Relaxed structures: Ti4SnGeAs2Te4

Hydrostatic pressure was applied to Ti4SnGeAs2Te4. The atoms and the lattice relaxed at each pressure.

Ti4SnGeAs2Te4 (I-42m), relaxed in BEEF-vdW (VASP):
{"group": "I-42m", "cell": {"a": 5.537, "c": 16.409}, "sites": [["As", "4c", 0, 0.5, 0], ["Ge", "2b", 0, 0, 0.5], ["Sn", "2a", 0, 0, 0], ["Te", "8i", 0.2447, 0.2447, 0.8128], ["Ti", "8i", 0.2398, 0.2398, 0.6244]]}

Ti4SnGeAs2Te4 (I-42m), relaxed in r2SCAN+rVV10 (our DFT code):
{"group": "I-42m", "cell": {"a": 5.475, "c": 16.245}, "sites": [["As", "4c", 0, 0.5, 0], ["Ge", "2b", 0, 0, 0.5], ["Sn", "2a", 0, 0, 0], ["Te", "8i", 0.2451, 0.2451, 0.8128], ["Ti", "8i", 0.2404, 0.2404, 0.624]]}

Ti4SnGeAs2Te4 (I-42m), relaxed in LDA (CP2K):
{"group": "I-42m", "cell": {"a": 5.387, "c": 16.116}, "sites": [["As", "4c", 0, 0.5, 0], ["Ge", "2b", 0, 0, 0.5], ["Sn", "2a", 0, 0, 0], ["Te", "8i", 0.2452, 0.2452, 0.813], ["Ti", "8i", 0.2405, 0.2405, 0.6235]]}

Ti4SnGeAs2Te4 (I-42m), at 1.5 GPa, relaxed in r2SCAN+D3(BJ) (our DFT code):
{"group": "I-42m", "cell": {"a": 5.433, "c": 16.084}, "sites": [["As", "4c", 0, 0.5, 0], ["Ge", "2b", 0, 0, 0.5], ["Sn", "2a", 0, 0, 0], ["Te", "8i", 0.2445, 0.2445, 0.8125], ["Ti", "8i", 0.24, 0.24, 0.6244]]}

Ti4SnGeAs2Te4 (I-42m), at 1.5 GPa, relaxed in rVV10 (our DFT code):
{"group": "I-42m", "cell": {"a": 5.549, "c": 16.392}, "sites": [["As", "4c", 0, 0.5, 0], ["Ge", "2b", 0, 0, 0.5], ["Sn", "2a", 0, 0, 0], ["Te", "8i", 0.2447, 0.2447, 0.8128], ["Ti", "8i", 0.24, 0.24, 0.6246]]}

Ti4SnGeAs2Te4 (I-42m), at 1.5 GPa, relaxed in BEEF-vdW (VASP):
{"group": "I-42m", "cell": {"a": 5.506, "c": 16.295}, "sites": [["As", "4c", 0, 0.5, 0], ["Ge", "2b", 0, 0, 0.5], ["Sn", "2a", 0, 0, 0], ["Te", "8i", 0.2443, 0.2443, 0.8126], ["Ti", "8i", 0.2397, 0.2397, 0.6247]]}

Ti4SnGeAs2Te4 (I-42m), at 1.5 GPa, relaxed in HSE06+D3(BJ) (our DFT code):
{"group": "I-42m", "cell": {"a": 5.346, "c": 15.662}, "sites": [["As", "4c", 0, 0.5, 0], ["Ge", "2b", 0, 0, 0.5], ["Sn", "2a", 0, 0, 0], ["Te", "8i", 0.244, 0.244, 0.8121], ["Ti", "8i", 0.2401, 0.2401, 0.6252]]}

Ti4SnGeAs2Te4 (I-42m), at 1.5 GPa, relaxed in LDA (CP2K):
{"group": "I-42m", "cell": {"a": 5.363, "c": 16.023}, "sites": [["As", "4c", 0, 0.5, 0], ["Ge", "2b", 0, 0, 0.5], ["Sn", "2a", 0, 0, 0], ["Te", "8i", 0.245, 0.245, 0.8128], ["Ti", "8i", 0.2405, 0.2405, 0.6238]]}

Ti4SnGeAs2Te4 (I-42m), at 3 GPa, relaxed in r2SCAN+D3(BJ) (our DFT code):
{"group": "I-42m", "cell": {"a": 5.408, "c": 16.0}, "sites": [["As", "4c", 0, 0.5, 0], ["Ge", "2b", 0, 0, 0.5], ["Sn", "2a", 0, 0, 0], ["Te", "8i", 0.2443, 0.2443, 0.8124], ["Ti", "8i", 0.2399, 0.2399, 0.6246]]}

Ti4SnGeAs2Te4 (I-42m), at 3 GPa, relaxed in rVV10 (our DFT code):
{"group": "I-42m", "cell": {"a": 5.519, "c": 16.292}, "sites": [["As", "4c", 0, 0.5, 0], ["Ge", "2b", 0, 0, 0.5], ["Sn", "2a", 0, 0, 0], ["Te", "8i", 0.2444, 0.2444, 0.8127], ["Ti", "8i", 0.2399, 0.2399, 0.6248]]}

Ti4SnGeAs2Te4 (I-42m), at 3 GPa, relaxed in BEEF-vdW (VASP):
{"group": "I-42m", "cell": {"a": 5.477, "c": 16.194}, "sites": [["As", "4c", 0, 0.5, 0], ["Ge", "2b", 0, 0, 0.5], ["Sn", "2a", 0, 0, 0], ["Te", "8i", 0.2441, 0.2441, 0.8124], ["Ti", "8i", 0.2397, 0.2397, 0.6249]]}

Ti4SnGeAs2Te4 (I-42m), at 3 GPa, relaxed in HSE06+D3(BJ) (our DFT code):
{"group": "I-42m", "cell": {"a": 5.321, "c": 15.613}, "sites": [["As", "4c", 0, 0.5, 0], ["Ge", "2b", 0, 0, 0.5], ["Sn", "2a", 0, 0, 0], ["Te", "8i", 0.244, 0.244, 0.8121], ["Ti", "8i", 0.2401, 0.2401, 0.6252]]}

Ti4SnGeAs2Te4 (I-42m), at 3 GPa, relaxed in LDA (CP2K):
{"group": "I-42m", "cell": {"a": 5.34, "c": 15.938}, "sites": [["As", "4c", 0, 0.5, 0], ["Ge", "2b", 0, 0, 0.5], ["Sn", "2a", 0, 0, 0], ["Te", "8i", 0.2448, 0.2448, 0.8127], ["Ti", "8i", 0.2405, 0.2405, 0.624]]}

Ti4SnGeAs2Te4 (I-42m), at 4.5 GPa, relaxed in r2SCAN+D3(BJ) (our DFT code):
{"group": "I-42m", "cell": {"a": 5.384, "c": 15.923}, "sites": [["As", "4c", 0, 0.5, 0], ["Ge", "2b", 0, 0, 0.5], ["Sn", "2a", 0, 0, 0], ["Te", "8i", 0.2441, 0.2441, 0.8122], ["Ti", "8i", 0.2398, 0.2398, 0.6248]]}

Ti4SnGeAs2Te4 (I-42m), at 4.5 GPa, relaxed in rVV10 (our DFT code):
{"group": "I-42m", "cell": {"a": 5.491, "c": 16.2}, "sites": [["As", "4c", 0, 0.5, 0], ["Ge", "2b", 0, 0, 0.5], ["Sn", "2a", 0, 0, 0], ["Te", "8i", 0.2442, 0.2442, 0.8125], ["Ti", "8i", 0.2398, 0.2398, 0.625]]}

Ti4SnGeAs2Te4 (I-42m), at 4.5 GPa, relaxed in BEEF-vdW (VASP):
{"group": "I-42m", "cell": {"a": 5.449, "c": 16.104}, "sites": [["As", "4c", 0, 0.5, 0], ["Ge", "2b", 0, 0, 0.5], ["Sn", "2a", 0, 0, 0], ["Te", "8i", 0.2439, 0.2439, 0.8123], ["Ti", "8i", 0.2396, 0.2396, 0.6251]]}

Ti4SnGeAs2Te4 (I-42m), at 4.5 GPa, relaxed in HSE06+D3(BJ) (our DFT code):
{"group": "I-42m", "cell": {"a": 5.302, "c": 15.54}, "sites": [["As", "4c", 0, 0.5, 0], ["Ge", "2b", 0, 0, 0.5], ["Sn", "2a", 0, 0, 0], ["Te", "8i", 0.2436, 0.2436, 0.8119], ["Ti", "8i", 0.2399, 0.2399, 0.6254]]}

Ti4SnGeAs2Te4 (I-42m), at 4.5 GPa, relaxed in LDA (CP2K):
{"group": "I-42m", "cell": {"a": 5.318, "c": 15.862}, "sites": [["As", "4c", 0, 0.5, 0], ["Ge", "2b", 0, 0, 0.5], ["Sn", "2a", 0, 0, 0], ["Te", "8i", 0.2447, 0.2447, 0.8126], ["Ti", "8i", 0.2404, 0.2404, 0.6242]]}

Ti4SnGeAs2Te4 (I-42m), at 6 GPa, relaxed in r2SCAN+D3(BJ) (our DFT code):
{"group": "I-42m", "cell": {"a": 5.362, "c": 15.852}, "sites": [["As", "4c", 0, 0.5, 0], ["Ge", "2b", 0, 0, 0.5], ["Sn", "2a", 0, 0, 0], ["Te", "8i", 0.244, 0.244, 0.8121], ["Ti", "8i", 0.2398, 0.2398, 0.6249]]}

Ti4SnGeAs2Te4 (I-42m), at 6 GPa, relaxed in rVV10 (our DFT code):
{"group": "I-42m", "cell": {"a": 5.465, "c": 16.116}, "sites": [["As", "4c", 0, 0.5, 0], ["Ge", "2b", 0, 0, 0.5], ["Sn", "2a", 0, 0, 0], ["Te", "8i", 0.244, 0.244, 0.8124], ["Ti", "8i", 0.2397, 0.2397, 0.6251]]}

Ti4SnGeAs2Te4 (I-42m), at 6 GPa, relaxed in BEEF-vdW (VASP):
{"group": "I-42m", "cell": {"a": 5.423, "c": 16.022}, "sites": [["As", "4c", 0, 0.5, 0], ["Ge", "2b", 0, 0, 0.5], ["Sn", "2a", 0, 0, 0], ["Te", "8i", 0.2437, 0.2437, 0.8122], ["Ti", "8i", 0.2395, 0.2395, 0.6253]]}

Ti4SnGeAs2Te4 (I-42m), at 6 GPa, relaxed in r2SCAN+rVV10 (our DFT code):
{"group": "I-42m", "cell": {"a": 5.377, "c": 15.914}, "sites": [["As", "4c", 0, 0.5, 0], ["Ge", "2b", 0, 0, 0.5], ["Sn", "2a", 0, 0, 0], ["Te", "8i", 0.2443, 0.2443, 0.8122], ["Ti", "8i", 0.2401, 0.2401, 0.6248]]}

Ti4SnGeAs2Te4 (I-42m), at 6 GPa, relaxed in HSE06+D3(BJ) (our DFT code):
{"group": "I-42m", "cell": {"a": 5.28, "c": 15.492}, "sites": [["As", "4c", 0, 0.5, 0], ["Ge", "2b", 0, 0, 0.5], ["Sn", "2a", 0, 0, 0], ["Te", "8i", 0.2434, 0.2434, 0.812], ["Ti", "8i", 0.2395, 0.2395, 0.6254]]}

Ti4SnGeAs2Te4 (I-42m), at 6 GPa, relaxed in LDA (CP2K):
{"group": "I-42m", "cell": {"a": 5.298, "c": 15.793}, "sites": [["As", "4c", 0, 0.5, 0], ["Ge", "2b", 0, 0, 0.5], ["Sn", "2a", 0, 0, 0], ["Te", "8i", 0.2445, 0.2445, 0.8125], ["Ti", "8i", 0.2403, 0.2403, 0.6243]]}
